Relaxed structures: F-43m InP(110) on F-43m BeSe(110)

3 cells of InP(110) on 4 of BeSe(110), with [1-1-2] along [1-10]; the film is strained by +1.1% and +1.1% in the plane and −0.7% along its normal. The learned potential PET-MAD placed the film on the substrate, for up to three pairs of terminations. DFT then relaxed up to 6 Å on each side of the interface, with the rest of the substrate held and the rest of the film rigid, and the same atoms of each slab alone.

The interface (40 Be, 33 In, 33 P and 40 Se atoms), relaxed in r2SCAN+rVV10:
146
Lattice="7.291 0 0 0 10.311 0 0 0 53.76" pbc="T T F"
Se 0.002 1.208 7.17
Se 3.648 1.208 7.17
Se 0.002 6.363 7.17
Se 3.648 6.363 7.17
Be 1.825 2.209 7.718
Be 5.47 2.209 7.718
Be 1.825 7.365 7.718
Be 5.47 7.365 7.718
Be 0.003 0.011 9.048
Be 3.648 0.011 9.048
Be 0.003 5.167 9.048
Be 3.648 5.167 9.048
Se 1.824 3.871 9.11
Se 5.47 3.871 9.11
Se 1.824 9.027 9.11
Se 5.47 9.027 9.11
Se 0.001 1.28 10.917
Se 3.646 1.28 10.917
Be 1.824 2.573 10.939
Be 5.47 2.573 10.939
Se 0.001 6.436 10.917
Se 3.646 6.436 10.917
Be 1.824 7.729 10.939
Be 5.47 7.729 10.939
Be 0 0 12.739
Be 3.646 0 12.739
Se 1.823 3.867 12.739
Se 5.468 3.867 12.739
Be 0 5.155 12.739
Be 3.646 5.155 12.739
Se 1.823 9.022 12.739
Se 5.468 9.022 12.739
Se 0 1.289 14.561
Se 3.646 1.289 14.561
Be 1.823 2.578 14.561
Be 5.468 2.578 14.561
Se 0 6.444 14.561
Se 3.646 6.444 14.561
Be 1.823 7.733 14.561
Be 5.468 7.733 14.561
Be 0 0 16.384
Be 3.646 0 16.384
Se 1.823 3.867 16.384
Se 5.468 3.867 16.384
Be 0 5.155 16.384
Be 3.646 5.155 16.384
Se 1.823 9.022 16.384
Se 5.468 9.022 16.384
Se 0 1.289 18.207
Se 3.646 1.289 18.207
Be 1.823 2.578 18.207
Be 5.468 2.578 18.207
Se 0 6.444 18.207
Se 3.646 6.444 18.207
Be 1.823 7.733 18.207
Be 5.468 7.733 18.207
Be 3.637 0.01 19.99
Se 1.818 3.869 20.034
Be 3.67 5.124 20.039
Be 7.277 5.144 20.005
Se 1.817 9.036 19.955
Se 5.459 9.042 20.034
Be 7.287 0.028 20.073
Se 5.485 3.83 20.06
Be 1.867 7.607 21.641
Se 3.625 1.372 21.805
Se 7.267 6.458 21.766
Be 5.503 2.521 21.906
Be 1.766 2.651 21.909
Se 3.685 6.383 21.861
Be 5.462 7.758 21.875
Se 0.028 1.281 21.977
Be 3.714 9.958 23.021
Se 1.916 8.857 23.356
Be 7.195 5.292 23.619
Se 5.347 3.921 23.718
Se 1.729 3.97 23.73
Se 5.502 9.043 23.737
Be 0.178 10.127 23.778
Be 3.488 5.366 23.909
In 6.41 6.325 25.683
P 3.743 6.525 25.749
P 0.969 0.148 25.793
In 3.177 8.99 25.911
In 0.977 2.635 25.972
P 5.929 3.618 25.961
P 4.608 10.182 27.738
In 4.57 2.419 27.775
In 2.409 5.984 27.838
P 2.265 3.452 27.949
P 0.032 6.983 27.948
In 7.078 9.522 27.859
P 5.879 3.401 29.806
P 1.061 0.009 29.915
In 5.965 5.995 29.862
P 3.56 6.866 29.925
In 3.473 9.421 29.907
In 0.999 2.549 29.956
In 4.706 2.558 31.959
P 2.29 3.427 31.958
In 2.276 5.995 31.959
P 7.151 6.864 31.958
In 7.136 9.432 31.959
P 4.721 10.301 31.958
In 1.06 2.558 34.025
P 5.936 3.427 34.024
In 5.921 5.995 34.025
P 3.506 6.864 34.024
In 3.491 9.432 34.025
P 1.075 10.301 34.024
In 4.706 2.558 36.091
P 2.29 3.427 36.091
In 2.276 5.995 36.091
P 7.151 6.864 36.091
In 7.136 9.432 36.091
P 4.721 10.301 36.091
In 1.06 2.558 38.157
P 5.936 3.427 38.157
In 5.921 5.995 38.157
P 3.506 6.864 38.157
In 3.491 9.432 38.157
P 1.075 10.301 38.157
In 4.706 2.558 40.223
P 2.29 3.427 40.223
In 2.276 5.995 40.223
P 7.151 6.864 40.223
In 7.136 9.432 40.223
P 4.721 10.301 40.223
In 1.044 2.545 42.253
P 5.911 3.409 42.312
In 5.905 5.982 42.253
P 3.481 6.846 42.312
In 3.474 9.419 42.253
P 1.051 10.283 42.312
P 2.287 3.422 44.336
P 7.148 6.859 44.336
P 4.717 10.296 44.336
In 4.692 2.545 44.425
In 2.262 5.982 44.425
In 7.122 9.419 44.425
In 0.717 2.317 45.966
In 5.577 5.754 45.966
In 3.147 9.191 45.966
P 5.797 3.33 46.616
P 3.367 6.767 46.616
P 0.936 10.204 46.616

The strained slab of F-43m InP(110) alone (33 In and 33 P atoms), relaxed in r2SCAN+rVV10:
66
Lattice="7.291 0 0 0 10.311 0 0 0 34.56" pbc="T T F"
P 5.794 3.326 6.744
P 3.364 6.763 6.744
P 0.933 10.2 6.744
In 0.718 2.314 7.398
In 5.579 5.751 7.398
In 3.148 9.188 7.398
In 4.704 2.554 8.933
In 2.274 5.991 8.933
In 7.134 9.428 8.933
P 2.29 3.425 9.033
P 7.15 6.862 9.034
P 4.72 10.299 9.034
In 1.044 2.549 11.11
P 5.908 3.412 11.06
In 5.905 5.986 11.11
P 3.478 6.849 11.06
In 3.474 9.423 11.11
P 1.048 10.286 11.06
In 4.702 2.561 13.149
P 2.287 3.43 13.148
In 2.272 5.998 13.149
P 7.147 6.867 13.148
In 7.132 9.435 13.149
P 4.717 10.304 13.148
In 1.056 2.561 15.215
P 5.932 3.43 15.215
In 5.917 5.998 15.215
P 3.502 6.867 15.215
In 3.487 9.435 15.215
P 1.071 10.304 15.215
In 4.702 2.561 17.281
P 2.287 3.43 17.281
In 2.272 5.998 17.281
P 7.147 6.867 17.281
In 7.132 9.435 17.281
P 4.717 10.304 17.281
In 1.056 2.561 19.347
P 5.932 3.43 19.347
In 5.917 5.998 19.347
P 3.502 6.867 19.347
In 3.487 9.435 19.347
P 1.071 10.304 19.347
In 4.702 2.561 21.413
P 2.287 3.43 21.413
In 2.272 5.998 21.413
P 7.147 6.867 21.413
In 7.132 9.435 21.413
P 4.717 10.304 21.413
In 1.04 2.548 23.443
In 5.901 5.985 23.443
In 3.47 9.422 23.443
P 5.908 3.412 23.502
P 3.477 6.849 23.502
P 1.047 10.286 23.502
P 2.283 3.425 25.526
P 7.144 6.862 25.526
P 4.713 10.299 25.526
In 4.688 2.548 25.615
In 2.258 5.985 25.615
In 7.119 9.422 25.615
In 0.713 2.32 27.156
In 5.573 5.757 27.156
In 3.143 9.194 27.156
P 5.793 3.333 27.806
P 3.363 6.77 27.806
P 0.933 10.207 27.806
